Relaxed structures: P-6m2 MoP(0001) on P21/c MoO2(10-1)

6 cells of MoP(0001) on 2 of MoO2(10-1), with [10-10] along [101]; the film is strained by +0.4% and −0.4% in the plane and +0.1% along its normal. The learned potential PET-MAD placed the film on the substrate, for up to three pairs of terminations. DFT then relaxed up to 6 Å on each side of the interface, with the rest of the substrate held and the rest of the film rigid, and the same atoms of each slab alone.

The interface (44 Mo, 40 O and 24 P atoms), relaxed in r2SCAN+rVV10:
108
Lattice="0 5.5687 0 -9.7303 0 0 0 0 38.4" pbc="T T F"
O -7.228 3.88 6.968
O -2.363 3.88 6.968
O -6.726 1.195 7.266
O -1.861 1.195 7.266
Mo -7.285 5.237 8.286
Mo -2.42 5.237 8.286
Mo -7.229 2.646 8.432
Mo -2.364 2.646 8.432
O -8.385 1.166 9.159
O -3.52 1.166 9.159
O -8.429 3.983 9.322
O -3.564 3.983 9.322
O -5.944 5.324 9.584
O -1.079 5.324 9.584
O -5.864 2.633 9.709
O -0.999 2.633 9.709
Mo -9.72 1.041 10.693
Mo -4.855 1.041 10.693
Mo -4.906 4.136 10.814
Mo -0.041 4.136 10.814
O -8.761 2.561 11.673
O -3.896 2.561 11.673
O -8.648 5.424 11.832
O -3.783 5.424 11.832
O -6.242 1.197 12.011
O -1.377 1.197 12.011
O -6.33 4.048 12.17
O -1.464 4.048 12.17
Mo -7.336 2.472 13.072
Mo -2.471 2.472 13.072
Mo -7.26 0.005 13.236
Mo -2.395 0.005 13.236
O -8.314 3.996 14.067
O -3.436 3.996 14.073
O -8.414 1.282 14.223
O -3.56 1.284 14.192
O -5.97 2.642 14.48
O -1.114 2.632 14.487
O -5.851 5.478 14.616
O -1.001 5.495 14.627
Mo -9.692 3.922 15.513
Mo -4.8 3.919 15.499
Mo -4.879 1.436 15.64
Mo -0.04 1.438 15.669
O -8.683 5.408 16.433
O -3.813 5.475 16.416
O -8.511 2.738 16.503
O -3.619 2.675 16.489
O -6.12 4.065 17.003
O -1.259 4.074 17.016
O -6.212 1.32 17.073
O -1.365 1.333 17.087
Mo -7.31 5.369 17.973
Mo -2.473 5.366 18.007
Mo -7.256 2.804 18.053
Mo -2.435 2.848 18.093
O -8.562 1.297 18.474
O -3.936 4.086 18.517
O -3.702 1.314 18.78
O -8.658 4.077 18.872
Mo -2.257 1.287 20.254
Mo -5.325 1.374 20.313
Mo -7.134 4.114 20.304
Mo -0.474 4.173 20.344
Mo -8.414 1.323 20.402
Mo -3.578 4.122 20.422
P -0.442 0.421 21.829
P -5.32 3.192 21.828
P -6.889 0.396 21.889
P -3.73 0.4 21.906
P -8.607 3.162 21.91
P -2.038 3.162 21.884
Mo -8.559 1.326 23.513
Mo -5.314 1.35 23.488
Mo -2.058 1.327 23.465
Mo -6.926 4.11 23.473
Mo -3.698 4.114 23.507
Mo -0.452 4.133 23.488
P -6.93 0.405 25.076
P -3.692 0.406 25.075
P -0.443 0.407 25.078
P -8.559 3.191 25.075
P -5.309 3.193 25.078
P -2.069 3.192 25.074
Mo -8.555 1.331 26.661
Mo -5.311 1.331 26.661
Mo -2.068 1.331 26.661
Mo -6.933 4.116 26.661
Mo -3.689 4.116 26.661
Mo -0.446 4.116 26.661
P -6.934 0.406 28.257
P -3.691 0.406 28.257
P -0.447 0.406 28.257
P -8.556 3.19 28.257
P -5.312 3.19 28.257
P -2.069 3.19 28.257
Mo -8.555 1.329 29.844
Mo -5.311 1.329 29.844
Mo -2.068 1.329 29.844
Mo -6.933 4.113 29.844
Mo -3.69 4.113 29.844
Mo -0.446 4.113 29.844
P -6.932 0.405 31.433
P -3.688 0.405 31.433
P -0.445 0.405 31.433
P -8.553 3.19 31.433
P -5.31 3.19 31.433
P -2.067 3.19 31.433

The strained slab of P-6m2 MoP(0001) alone (24 Mo and 24 P atoms), relaxed in r2SCAN+rVV10:
48
Lattice="0 5.5687 0 -9.7303 0 0 0 0 25.6" pbc="T T F"
Mo -8.478 1.355 7.311
Mo -5.235 1.355 7.31
Mo -1.991 1.355 7.31
Mo -6.857 4.139 7.311
Mo -3.613 4.139 7.31
Mo -0.369 4.139 7.311
P -6.857 0.433 8.702
P -3.613 0.434 8.701
P -0.37 0.433 8.702
P -8.478 3.218 8.702
P -5.235 3.218 8.702
P -1.992 3.218 8.702
Mo -8.478 1.36 10.381
Mo -5.235 1.36 10.381
Mo -1.992 1.36 10.381
Mo -6.857 4.145 10.381
Mo -3.613 4.145 10.381
Mo -0.37 4.145 10.381
P -6.857 0.438 11.955
P -3.613 0.437 11.955
P -0.37 0.438 11.955
P -8.478 3.222 11.955
P -5.235 3.222 11.955
P -1.992 3.222 11.955
Mo -8.479 1.361 13.557
Mo -5.235 1.361 13.557
Mo -1.992 1.361 13.557
Mo -6.857 4.145 13.557
Mo -3.613 4.145 13.557
Mo -0.37 4.145 13.557
P -6.858 0.435 15.152
P -3.615 0.435 15.152
P -0.371 0.435 15.152
P -8.48 3.219 15.152
P -5.236 3.219 15.152
P -1.993 3.219 15.152
Mo -8.479 1.358 16.74
Mo -5.235 1.358 16.74
Mo -1.992 1.358 16.74
Mo -6.857 4.142 16.74
Mo -3.614 4.142 16.74
Mo -0.37 4.142 16.74
P -6.856 0.434 18.328
P -3.612 0.434 18.328
P -0.369 0.434 18.328
P -8.477 3.219 18.328
P -5.234 3.219 18.328
P -1.99 3.219 18.328
